Relaxed surfaces of PdBi2 (Fm-3m)

Miller indices refer to the conventional cell with roughly a = 6.8 Å. A slab's termination, or an adsorbate's site, needn't be the most stable one. Unless it was free, the lattice is the bulk crystal's, which may come from another functional.

A (111) slab (4 Bi and 2 Pd atoms), relaxed in RPBE:
6
Lattice="4.8931 0 0 -2.4466 4.2376 0 0 0 20.4528" pbc="T T F"
Bi 2.447 1.413 7.309
Pd 0 0 8.276
Bi 0 2.825 9.107
Bi 0 0 11.346
Pd 0 2.825 12.177
Bi 2.447 1.413 13.144

A (111) slab with CO2H added as an adsorbate (12 Bi, 1 C, 1 H, 2 O and 6 Pd atoms), relaxed in RPBE with the first 9 atoms held:
22
Lattice="0 8.4751 0 -7.3397 4.2376 0 0 0 20.4528" pbc="T T F"
Bi -2.447 1.413 6.059
Bi -4.893 5.65 6.059
Bi 0 5.65 6.059
Pd 0 0 7.026
Pd -2.447 4.238 7.026
Pd -4.893 8.475 7.026
Bi -4.893 2.825 7.857
Bi 0 2.825 7.857
Bi -2.447 7.063 7.857
Bi -4.963 8.424 10.047
Bi -0.031 0.087 10.054
Bi -2.387 4.158 10.054
Pd -2.465 7.034 10.874
Pd -4.923 11.285 10.874
Pd -7.332 7.059 11.334
Bi -4.795 5.558 11.857
Bi -0.025 5.77 11.856
Bi -2.608 9.791 11.871
C -0.017 2.854 13.439
O -0.926 2.428 14.144
O -6.236 7.641 14.052
H -6.395 7.572 15.022

A (111) slab with CO2H added as an adsorbate (12 Bi, 1 C, 1 H, 2 O and 6 Pd atoms), relaxed in RPBE with the first 9 atoms held:
22
Lattice="0 8.4751 0 -7.3397 4.2376 0 0 0 20.4528" pbc="T T F"
Bi -2.447 1.413 6.059
Bi -4.893 5.65 6.059
Bi 0 5.65 6.059
Pd 0 0 7.026
Pd -2.447 4.238 7.026
Pd -4.893 8.475 7.026
Bi -4.893 2.825 7.857
Bi 0 2.825 7.857
Bi -2.447 7.063 7.857
Bi -2.412 4.221 10.1
Bi -0.061 8.441 10.097
Bi -4.892 8.512 10.099
Pd -0.03 2.839 10.923
Pd -2.433 7.07 10.942
Pd -4.896 11.267 10.918
Bi -4.876 5.653 11.842
Bi -2.448 1.417 11.921
Bi -7.334 9.886 11.922
H -3.035 6.725 13.943
C -4.642 5.749 14.283
O -3.528 6.406 14.726
O -5.441 5.255 15.033

A (111) slab (12 Bi and 6 Pd atoms), relaxed in RPBE with the first 9 atoms held:
18
Lattice="0 8.4751 0 -7.3397 4.2376 0 0 0 20.4528" pbc="T T F"
Bi -2.447 1.413 6.059
Bi -4.893 5.65 6.059
Bi 0 5.65 6.059
Pd 0 0 7.026
Pd -2.447 4.238 7.026
Pd -4.893 8.475 7.026
Bi -4.893 2.825 7.857
Bi 0 2.825 7.857
Bi -2.447 7.063 7.857
Bi -2.447 4.229 10.098
Bi -4.903 8.467 10.098
Bi -0.006 8.476 10.098
Pd -2.453 7.056 10.936
Pd -4.9 11.294 10.936
Pd -0.006 2.819 10.953
Bi -4.893 5.641 11.902
Bi -0.006 5.651 11.902
Bi -2.458 9.879 11.903

A (111) slab with CO2H added as an adsorbate (12 Bi, 1 C, 1 H, 2 O and 6 Pd atoms), relaxed in RPBE with the first 9 atoms held:
22
Lattice="0 8.4751 0 -7.3397 4.2376 0 0 0 20.4528" pbc="T T F"
Bi -2.447 1.413 6.059
Bi -4.893 5.65 6.059
Bi 0 5.65 6.059
Pd 0 0 7.026
Pd -2.447 4.238 7.026
Pd -4.893 8.475 7.026
Bi -4.893 2.825 7.857
Bi 0 2.825 7.857
Bi -2.447 7.063 7.857
Bi -7.305 4.219 10.094
Bi -2.414 4.231 10.121
Bi -4.85 8.46 10.112
Pd -7.336 7.076 10.923
Pd -2.38 7.072 10.91
Pd -4.854 11.245 10.919
Bi -7.319 9.897 11.91
Bi -2.416 9.867 11.91
Bi -4.955 5.657 12.009
O -6.159 4.85 14.178
O -4.566 6.429 14.369
C -5.45 5.648 14.856
H -5.597 5.679 15.957
